Relaxed surfaces of Sr7Bi23O40 (C2/m)

Miller indices refer to the conventional cell with roughly a = 19.8 Å, b = 20.1 Å, c = 6.9 Å, beta = 96.8°. A slab's termination, or an adsorbate's site, needn't be the most stable one. Unless it was free, the lattice is the bulk crystal's, which may come from another functional.

A (100) slab (23 Bi, 40 O and 7 Sr atoms), relaxed in RPBE:
70
Lattice="6.8708 0 0 0 19.9097 0 0 0 22.0659" pbc="T T F"
O 0.23 4.333 7.522
O 3.602 9.955 7.471
O 0.23 15.576 7.522
Bi 1.303 6.117 7.746
Bi 1.303 13.793 7.746
Bi 1.016 2.127 7.798
Bi 4.632 3.758 7.777
O 3.486 5.623 7.784
Bi 4.509 7.961 7.759
O 6.651 8.215 7.762
Bi 1.1 9.955 7.754
O 6.651 11.694 7.762
Bi 4.509 11.949 7.759
O 3.486 14.286 7.784
Bi 4.632 16.152 7.777
Bi 1.016 17.783 7.798
Bi 5.057 0 7.914
O 3.147 2.087 7.891
O 3.147 17.822 7.891
O 0.433 0 8.375
O 1.204 6.14 9.822
O 4.45 8.079 9.849
O 1.3 9.955 9.847
O 4.45 11.831 9.849
O 1.204 13.77 9.822
O 0.975 2.348 9.909
O 4.755 3.912 9.874
O 4.755 15.997 9.874
O 0.975 17.562 9.909
O 4.619 0 9.956
Sr 0 0 11.033
Sr 3.435 1.983 11.033
Bi 0 3.993 11.033
Sr 3.435 5.926 11.033
Sr 0 7.968 11.033
Bi 3.435 9.955 11.033
Sr 0 11.942 11.033
Sr 3.435 13.984 11.033
Bi 0 15.917 11.033
Sr 3.435 17.927 11.033
O 2.252 0 12.11
O 5.896 2.348 12.157
O 2.115 3.912 12.192
O 5.667 6.14 12.244
O 2.421 8.079 12.217
O 5.57 9.955 12.219
O 2.421 11.831 12.217
O 5.667 13.77 12.244
O 2.115 15.997 12.192
O 5.896 17.562 12.157
O 6.437 0 13.691
Bi 1.814 0 14.152
O 3.724 2.087 14.175
O 3.724 17.822 14.175
Bi 5.854 2.127 14.268
Bi 2.239 3.758 14.289
O 3.384 5.623 14.282
Bi 5.568 6.117 14.32
Bi 2.362 7.961 14.307
O 0.22 8.215 14.304
Bi 5.77 9.955 14.312
O 0.22 11.694 14.304
Bi 2.362 11.949 14.307
Bi 5.568 13.793 14.32
O 3.384 14.286 14.282
Bi 2.239 16.152 14.289
Bi 5.854 17.783 14.268
O 6.641 4.333 14.544
O 6.641 15.576 14.544
O 3.268 9.955 14.595

A (100) slab with H added as an adsorbate (23 Bi, 1 H, 40 O and 7 Sr atoms), relaxed in RPBE with the first 40 atoms held:
71
Lattice="6.8708 0 0 0 19.9097 0 0 0 22.0659" pbc="T T F"
O 3.602 9.955 6.221
O 0.23 4.333 6.272
O 0.23 15.576 6.272
Bi 1.016 2.127 6.548
Bi 4.632 3.758 6.527
O 3.486 5.623 6.534
Bi 1.303 6.117 6.496
Bi 4.509 7.961 6.509
O 6.651 8.215 6.512
Bi 1.1 9.955 6.504
O 6.651 11.694 6.512
Bi 4.509 11.949 6.509
Bi 1.303 13.793 6.496
O 3.486 14.286 6.534
Bi 4.632 16.152 6.527
Bi 1.016 17.783 6.548
O 3.147 2.087 6.641
O 3.147 17.822 6.641
Bi 5.057 0 6.664
O 0.433 0 7.125
O 4.755 3.912 8.624
O 1.204 6.14 8.572
O 4.45 8.079 8.599
O 1.3 9.955 8.597
O 4.45 11.831 8.599
O 1.204 13.77 8.572
O 4.755 15.997 8.624
O 4.619 0 8.706
O 0.975 2.348 8.659
O 0.975 17.562 8.659
Sr 0 0 9.783
Sr 3.435 1.983 9.783
Bi 0 3.993 9.783
Sr 3.435 5.926 9.783
Sr 0 7.968 9.783
Bi 3.435 9.955 9.783
Sr 0 11.942 9.783
Sr 3.435 13.984 9.783
Bi 0 15.917 9.783
Sr 3.435 17.927 9.783
O 2.249 0.037 10.843
O 5.92 2.238 10.924
O 2.097 3.955 10.928
O 2.13 15.962 10.937
O 5.867 17.581 10.928
O 5.741 6.105 10.98
O 2.417 8.101 10.96
O 5.54 9.973 10.962
O 2.423 11.848 10.965
O 5.664 13.779 11.012
O 6.645 19.738 12.741
O 3.61 1.983 12.756
O 3.578 18.021 12.783
Bi 2.191 0.171 12.896
O 3.468 5.676 12.904
H 1.121 1.938 12.988
Bi 5.855 2.039 13.022
Bi 2.221 3.835 13.013
O 0.189 8.26 13.042
Bi 2.215 16.128 13.026
Bi 5.717 17.788 13.023
Bi 5.622 6.088 13.054
Bi 2.342 7.973 13.054
Bi 5.704 9.983 13.066
O 0.239 11.708 13.088
Bi 2.385 11.956 13.06
Bi 5.626 13.789 13.088
O 3.45 14.416 13.15
O 6.671 4.22 13.268
O 6.797 15.557 13.268
O 3.147 9.96 13.403

A (100) slab (23 Bi, 40 O and 7 Sr atoms), relaxed in RPBE with the first 40 atoms held:
70
Lattice="6.8708 0 0 0 19.9097 0 0 0 22.0659" pbc="T T F"
O 3.602 9.955 6.221
O 0.23 4.333 6.272
O 0.23 15.576 6.272
Bi 1.016 2.127 6.548
Bi 4.632 3.758 6.527
O 3.486 5.623 6.534
Bi 1.303 6.117 6.496
Bi 4.509 7.961 6.509
O 6.651 8.215 6.512
Bi 1.1 9.955 6.504
O 6.651 11.694 6.512
Bi 4.509 11.949 6.509
Bi 1.303 13.793 6.496
O 3.486 14.286 6.534
Bi 4.632 16.152 6.527
Bi 1.016 17.783 6.548
O 3.147 2.087 6.641
O 3.147 17.822 6.641
Bi 5.057 0 6.664
O 0.433 0 7.125
O 4.755 3.912 8.624
O 1.204 6.14 8.572
O 4.45 8.079 8.599
O 1.3 9.955 8.597
O 4.45 11.831 8.599
O 1.204 13.77 8.572
O 4.755 15.997 8.624
O 4.619 0 8.706
O 0.975 2.348 8.659
O 0.975 17.562 8.659
Sr 0 0 9.783
Sr 3.435 1.983 9.783
Bi 0 3.993 9.783
Sr 3.435 5.926 9.783
Sr 0 7.968 9.783
Bi 3.435 9.955 9.783
Sr 0 11.942 9.783
Sr 3.435 13.984 9.783
Bi 0 15.917 9.783
Sr 3.435 17.927 9.783
O 2.256 0.054 10.862
O 5.879 2.324 10.897
O 2.101 3.925 10.927
O 2.119 15.955 10.926
O 5.916 17.563 10.902
O 5.688 6.122 10.976
O 2.406 8.094 10.952
O 5.573 9.973 10.963
O 2.422 11.833 10.969
O 5.659 13.764 10.999
O 6.428 19.848 12.491
O 3.7 17.756 12.821
Bi 1.97 0.373 12.91
O 3.662 1.994 12.895
O 3.349 5.741 12.918
Bi 5.897 2.051 12.999
Bi 2.158 3.793 13.026
Bi 5.576 6.113 13.048
Bi 2.341 7.935 13.04
O 0.162 8.176 13.005
Bi 2.251 16.093 13.02
Bi 5.798 17.786 13.009
Bi 5.766 9.955 13.055
O 0.239 11.71 13.073
Bi 2.382 11.93 13.059
Bi 5.596 13.774 13.074
O 3.37 14.263 13.074
O 6.691 4.326 13.263
O 3.316 9.931 13.315
O 6.685 15.542 13.286
